Relaxed structures from a DFT study of the Cu vacancy on Al-terminated C2/m CuAl(11-1)

They can include metastable forms and reference structures, such as a clean host or a free molecule. Learned potentials proposed many of the starting structures, and made any amorphous part.

A slab (Al52Cu55), relaxed in r2SCAN with the first 40 atoms held:
107
Lattice="11.3421 6.1904 0 -2.6085 12.3808 0 0 0 23" pbc="T T F"
Cu 0.581 4.736 6.5
Cu 6.905 4.736 6.5
Cu -0.723 10.927 6.5
Cu 5.6 10.927 6.5
Al 0.105 0.126 6.562
Cu 2.614 3.221 6.562
Al -1.2 6.316 6.562
Al 5.123 6.316 6.562
Cu 3.342 7.896 6.624
Cu 9.665 7.896 6.624
Cu 1.31 9.411 6.562
Cu 7.633 9.411 6.562
Al 3.819 12.507 6.562
Cu 2.038 14.086 6.624
Cu 8.361 14.086 6.624
Cu 6.329 15.602 6.562
Al 2.56 5.586 7.631
Al 8.884 5.586 7.631
Al 1.256 11.776 7.631
Al 7.579 11.776 7.631
Cu 4.694 4.09 7.739
Cu 3.389 10.28 7.739
Cu 9.712 10.28 7.739
Cu 8.408 16.471 7.739
Al 0.588 2.634 7.898
Al -0.717 8.824 7.898
Al 5.607 8.824 7.898
Al 4.302 15.015 7.898
Al 3.333 2.197 8.723
Al 2.029 8.388 8.723
Al 8.352 8.388 8.723
Al 7.048 14.578 8.723
Cu 4.246 6.932 8.881
Cu 10.569 6.932 8.881
Cu 2.942 13.122 8.881
Cu 9.265 13.122 8.881
Al 0.056 5.436 8.989
Al 6.38 5.436 8.989
Al -1.248 11.626 8.989
Al 5.075 11.626 8.989
Cu 5.594 3.087 9.951
Al 3.855 4.689 10.048
Cu 4.292 9.285 9.966
Cu 10.612 9.277 9.973
Al 8.839 10.89 10.016
Cu 9.316 15.467 9.96
Al 7.562 17.076 10.038
Cu 1.288 1.568 10.095
Cu 2.054 6.29 10.091
Cu 8.351 6.276 10.097
Cu -0.006 7.776 10.089
Cu 6.321 7.784 10.123
Al 2.535 10.87 10.082
Cu 0.765 12.467 10.077
Cu 7.063 12.487 10.109
Cu 5.018 13.968 10.057
Al 1.303 4.043 10.957
Cu 2.068 8.647 11.213
Cu 8.358 8.756 11.246
Al -0.034 10.099 11.166
Al 6.228 10.146 11.17
Cu 7.081 14.892 11.227
Al 4.957 16.285 11.162
Cu 3.308 2.505 11.28
Al 4.24 7.142 11.37
Al 10.372 7.169 11.393
Al 2.97 13.352 11.375
Al 9.279 13.35 11.404
Al 0.803 6.691 12.214
Al -0.371 12.798 12.166
Al 5.823 12.932 12.201
Al 7.264 6.749 12.26
Cu 8.007 11.406 12.337
Cu 9.359 5.147 12.357
Cu 2.989 5.201 12.367
Al 10.112 9.969 12.419
Cu 0.725 2.259 12.535
Al 5.098 3.716 12.461
Al 3.732 9.89 12.527
Cu 1.717 11.413 12.494
Al 8.787 16.063 12.532
Cu 5.51 8.336 13.147
Cu -0.869 8.315 13.335
Cu 4.161 14.555 13.339
Cu 3.044 7.57 13.505
Cu 8.047 13.741 13.527
Cu 1.768 13.783 13.463
Cu 0.749 4.567 13.629
Cu 7.101 4.692 13.606
Cu -0.568 10.826 13.579
Cu 5.741 10.829 13.602
Al 7.749 9.226 13.783
Al 1.321 9.277 13.758
Al -2.542 12.369 13.805
Al 6.366 15.483 13.834
Al 2.776 3.107 13.94
Al 4.958 5.968 13.931
Al 3.653 12.217 13.912
Al 10.012 12.153 14.011
Cu 0.83 7.005 14.598
Cu 5.826 13.177 14.605
Cu 6.996 7.076 14.667
Al 9.014 5.925 14.754
Cu 0.726 2.156 14.902
Al -0.039 12.863 14.901
Al 2.621 5.532 15.016
Al 7.641 11.661 14.964

A slab (Al52Cu55), relaxed in r2SCAN with the first 40 atoms held:
107
Lattice="11.3421 6.1904 0 -2.6085 12.3808 0 0 0 23" pbc="T T F"
Cu 0.581 4.736 6.5
Cu 6.905 4.736 6.5
Cu -0.723 10.927 6.5
Cu 5.6 10.927 6.5
Al 0.105 0.126 6.562
Cu 2.614 3.221 6.562
Al -1.2 6.316 6.562
Al 5.123 6.316 6.562
Cu 3.342 7.896 6.624
Cu 9.665 7.896 6.624
Cu 1.31 9.411 6.562
Cu 7.633 9.411 6.562
Al 3.819 12.507 6.562
Cu 2.038 14.086 6.624
Cu 8.361 14.086 6.624
Cu 6.329 15.602 6.562
Al 2.56 5.586 7.631
Al 8.884 5.586 7.631
Al 1.256 11.776 7.631
Al 7.579 11.776 7.631
Cu 4.694 4.09 7.739
Cu 3.389 10.28 7.739
Cu 9.712 10.28 7.739
Cu 8.408 16.471 7.739
Al 0.588 2.634 7.898
Al -0.717 8.824 7.898
Al 5.607 8.824 7.898
Al 4.302 15.015 7.898
Al 3.333 2.197 8.723
Al 2.029 8.388 8.723
Al 8.352 8.388 8.723
Al 7.048 14.578 8.723
Cu 4.246 6.932 8.881
Cu 10.569 6.932 8.881
Cu 2.942 13.122 8.881
Cu 9.265 13.122 8.881
Al 0.056 5.436 8.989
Al 6.38 5.436 8.989
Al -1.248 11.626 8.989
Al 5.075 11.626 8.989
Cu 5.606 3.103 9.953
Al 3.86 4.709 10.043
Cu 4.295 9.283 9.968
Cu 10.626 9.263 10.023
Al 2.534 10.874 10.036
Al 8.855 10.865 10.048
Cu 9.301 15.479 9.962
Cu 1.309 1.551 10.073
Cu 2.065 6.322 10.088
Cu 8.35 6.269 10.1
Cu -0.01 7.79 10.093
Cu 6.318 7.798 10.073
Cu 0.749 12.467 10.09
Cu 7.067 12.454 10.101
Cu 5.013 13.971 10.082
Al 7.538 17.063 10.094
Al 1.31 4.103 10.927
Al -0.074 10.121 11.149
Cu 3.307 2.55 11.239
Cu 2.051 8.689 11.239
Al 6.237 10.136 11.177
Cu 7.097 14.838 11.189
Al 5.004 16.317 11.169
Al 10.428 7.111 11.346
Cu 8.343 8.692 11.295
Al 4.245 7.173 11.398
Al 9.264 13.342 11.378
Al 2.931 13.359 11.362
Al 0.82 6.708 12.203
Al 7.061 6.678 12.153
Al 5.848 12.911 12.199
Cu 1.746 11.368 12.345
Al -0.202 12.882 12.33
Cu 0.797 2.272 12.376
Cu 2.983 5.227 12.373
Cu 8.017 11.39 12.364
Al 5.068 3.751 12.462
Al 3.746 9.912 12.527
Al 8.726 16.092 12.542
Cu 9.33 5.31 12.601
Al 10.065 9.879 12.551
Cu -0.835 8.328 13.223
Cu 4.189 14.563 13.198
Cu 5.471 8.362 13.256
Cu 3.037 7.599 13.537
Cu 8.05 13.771 13.491
Cu 1.822 13.889 13.497
Cu 0.742 4.619 13.577
Cu 7.059 4.675 13.563
Cu -0.598 10.78 13.564
Cu 5.715 10.885 13.641
Al 6.352 15.498 13.74
Al -2.357 12.412 13.821
Al 2.632 3.018 13.926
Al 1.341 9.338 13.863
Al 7.63 9.356 13.916
Al 4.952 5.98 13.974
Al 9.352 7.446 13.952
Al 3.619 12.24 13.969
Al 10.003 12.186 13.976
Cu 7.086 7.002 14.547
Cu 0.018 2.456 14.563
Cu 0.828 7.03 14.588
Cu 5.806 13.252 14.585
Al 0.983 12.057 14.808
Al 2.602 5.492 14.988
Al 7.633 11.796 15.009

A slab (Al52Cu55), relaxed in r2SCAN with the first 40 atoms held:
107
Lattice="11.3421 6.1904 0 -2.6085 12.3808 0 0 0 23" pbc="T T F"
Cu 0.581 4.736 6.5
Cu 6.905 4.736 6.5
Cu -0.723 10.927 6.5
Cu 5.6 10.927 6.5
Al 0.105 0.126 6.562
Cu 2.614 3.221 6.562
Al -1.2 6.316 6.562
Al 5.123 6.316 6.562
Cu 3.342 7.896 6.624
Cu 9.665 7.896 6.624
Cu 1.31 9.411 6.562
Cu 7.633 9.411 6.562
Al 3.819 12.507 6.562
Cu 2.038 14.086 6.624
Cu 8.361 14.086 6.624
Cu 6.329 15.602 6.562
Al 2.56 5.586 7.631
Al 8.884 5.586 7.631
Al 1.256 11.776 7.631
Al 7.579 11.776 7.631
Cu 4.694 4.09 7.739
Cu 3.389 10.28 7.739
Cu 9.712 10.28 7.739
Cu 8.408 16.471 7.739
Al 0.588 2.634 7.898
Al -0.717 8.824 7.898
Al 5.607 8.824 7.898
Al 4.302 15.015 7.898
Al 3.333 2.197 8.723
Al 2.029 8.388 8.723
Al 8.352 8.388 8.723
Al 7.048 14.578 8.723
Cu 4.246 6.932 8.881
Cu 10.569 6.932 8.881
Cu 2.942 13.122 8.881
Cu 9.265 13.122 8.881
Al 0.056 5.436 8.989
Al 6.38 5.436 8.989
Al -1.248 11.626 8.989
Al 5.075 11.626 8.989
Cu 5.599 3.102 9.952
Al 3.862 4.708 10.042
Cu 4.298 9.296 9.963
Cu 10.63 9.284 10.008
Al 8.842 10.878 10.03
Cu 9.316 15.468 9.956
Al 7.522 17.04 10.029
Cu 1.3 1.579 10.089
Cu 2.044 6.292 10.114
Cu 8.341 6.271 10.084
Cu -0.001 7.775 10.132
Cu 6.334 7.8 10.085
Al 2.537 10.876 10.076
Cu 0.762 12.472 10.09
Cu 7.059 12.479 10.111
Cu 5.014 13.973 10.056
Al 1.308 4.039 11.022
Al -0.027 10.129 11.139
Cu 3.343 2.523 11.239
Cu 2.062 8.64 11.23
Al 6.253 10.112 11.189
Cu 7.066 14.872 11.224
Al 4.937 16.287 11.194
Al 10.437 7.06 11.276
Cu 8.415 8.742 11.272
Al 4.284 7.184 11.388
Al 9.27 13.337 11.383
Al 2.966 13.383 11.379
Al 7.18 6.765 12.212
Al -0.39 12.869 12.178
Al 5.792 12.934 12.191
Al 0.837 6.602 12.305
Cu 7.989 11.445 12.337
Cu 3.035 5.228 12.355
Cu 9.295 5.212 12.354
Cu 1.71 11.465 12.449
Cu 0.559 2.231 12.498
Al 5.059 3.741 12.505
Al 3.747 9.912 12.505
Al 10.161 10.093 12.523
Al 8.751 16.103 12.481
Cu -0.817 8.392 13.152
Cu 5.484 8.371 13.275
Cu 4.142 14.575 13.334
Cu 3.01 7.579 13.511
Cu 9.509 7.71 13.537
Cu 1.73 13.829 13.471
Cu 8.045 13.796 13.482
Cu 7.044 4.698 13.621
Cu -0.573 10.864 13.551
Cu 5.738 10.872 13.62
Al 1.369 9.391 13.742
Al 2.549 3.085 13.772
Al 7.707 9.338 13.817
Al -2.57 12.27 13.831
Al 3.623 12.242 13.909
Al 6.361 15.509 13.86
Al 4.959 6.055 13.951
Al 10.042 12.289 14.024
Cu 7.163 7.065 14.591
Cu 5.804 13.214 14.592
Cu 0.76 7.25 14.677
Cu 0.517 2.084 14.842
Al 2.279 5.482 14.772
Al 9.006 5.609 14.914
Al -0.098 12.948 14.904
Al 7.665 11.771 14.957

A slab (Al52Cu55), relaxed in r2SCAN with the first 40 atoms held:
107
Lattice="11.3421 6.1904 0 -2.6085 12.3808 0 0 0 23" pbc="T T F"
Cu 0.581 4.736 6.5
Cu 6.905 4.736 6.5
Cu -0.723 10.927 6.5
Cu 5.6 10.927 6.5
Al 0.105 0.126 6.562
Cu 2.614 3.221 6.562
Al -1.2 6.316 6.562
Al 5.123 6.316 6.562
Cu 3.342 7.896 6.624
Cu 9.665 7.896 6.624
Cu 1.31 9.411 6.562
Cu 7.633 9.411 6.562
Al 3.819 12.507 6.562
Cu 2.038 14.086 6.624
Cu 8.361 14.086 6.624
Cu 6.329 15.602 6.562
Al 2.56 5.586 7.631
Al 8.884 5.586 7.631
Al 1.256 11.776 7.631
Al 7.579 11.776 7.631
Cu 4.694 4.09 7.739
Cu 3.389 10.28 7.739
Cu 9.712 10.28 7.739
Cu 8.408 16.471 7.739
Al 0.588 2.634 7.898
Al -0.717 8.824 7.898
Al 5.607 8.824 7.898
Al 4.302 15.015 7.898
Al 3.333 2.197 8.723
Al 2.029 8.388 8.723
Al 8.352 8.388 8.723
Al 7.048 14.578 8.723
Cu 4.246 6.932 8.881
Cu 10.569 6.932 8.881
Cu 2.942 13.122 8.881
Cu 9.265 13.122 8.881
Al 0.056 5.436 8.989
Al 6.38 5.436 8.989
Al -1.248 11.626 8.989
Al 5.075 11.626 8.989
Cu 5.587 3.106 9.965
Cu 4.301 9.293 9.952
Cu 10.661 9.29 10.048
Al 2.534 10.879 10.03
Al 8.857 10.874 10.045
Cu 9.306 15.473 9.96
Al 7.52 17.045 10.035
Cu 1.308 1.557 10.074
Al 3.86 4.715 10.107
Cu 2.067 6.315 10.097
Cu 8.331 6.264 10.087
Cu -0.007 7.792 10.086
Cu 6.323 7.794 10.083
Cu 0.744 12.466 10.089
Cu 7.068 12.47 10.106
Cu 5.012 13.982 10.087
Al 1.329 4.107 11.022
Al -0.064 10.128 11.142
Cu 3.306 2.522 11.239
Cu 2.059 8.701 11.222
Al 6.255 10.11 11.185
Cu 7.066 14.869 11.23
Al 4.928 16.311 11.199
Al 10.414 7.072 11.283
Cu 8.387 8.729 11.254
Al 4.25 7.188 11.402
Al 2.947 13.357 11.353
Al 9.256 13.354 11.371
Al 0.837 6.737 12.186
Al 7.149 6.764 12.213
Al 5.826 12.889 12.189
Cu 1.739 11.391 12.337
Al -0.274 12.854 12.312
Cu 0.679 2.21 12.382
Cu 9.289 5.232 12.368
Cu 8.021 11.416 12.364
Al 3.763 9.914 12.494
Al 8.719 16.119 12.517
Al 5.015 3.738 12.555
Cu 2.962 5.234 12.577
Al 10.099 9.974 12.569
Cu -0.816 8.382 13.159
Cu 4.205 14.561 13.194
Cu 5.47 8.368 13.327
Cu 3.018 7.642 13.494
Cu 9.405 7.641 13.528
Cu 1.845 13.838 13.471
Cu 8.038 13.793 13.496
Cu 7.033 4.689 13.626
Cu -0.632 10.802 13.565
Cu 5.737 10.863 13.627
Al -2.496 12.401 13.843
Al 2.607 2.828 13.877
Al 4.938 6.062 13.934
Al 7.688 9.318 13.883
Al 1.38 9.429 13.904
Al 6.357 15.511 13.862
Al 3.618 12.208 13.966
Al 9.979 12.294 14.005
Al 0.929 4.753 14.052
Cu 0.021 2.555 14.578
Cu 7.135 7.008 14.612
Cu 0.844 7.135 14.564
Cu 5.802 13.218 14.574
Al 0.943 12.087 14.818
Al 9.047 5.588 14.915
Al 7.63 11.758 14.999
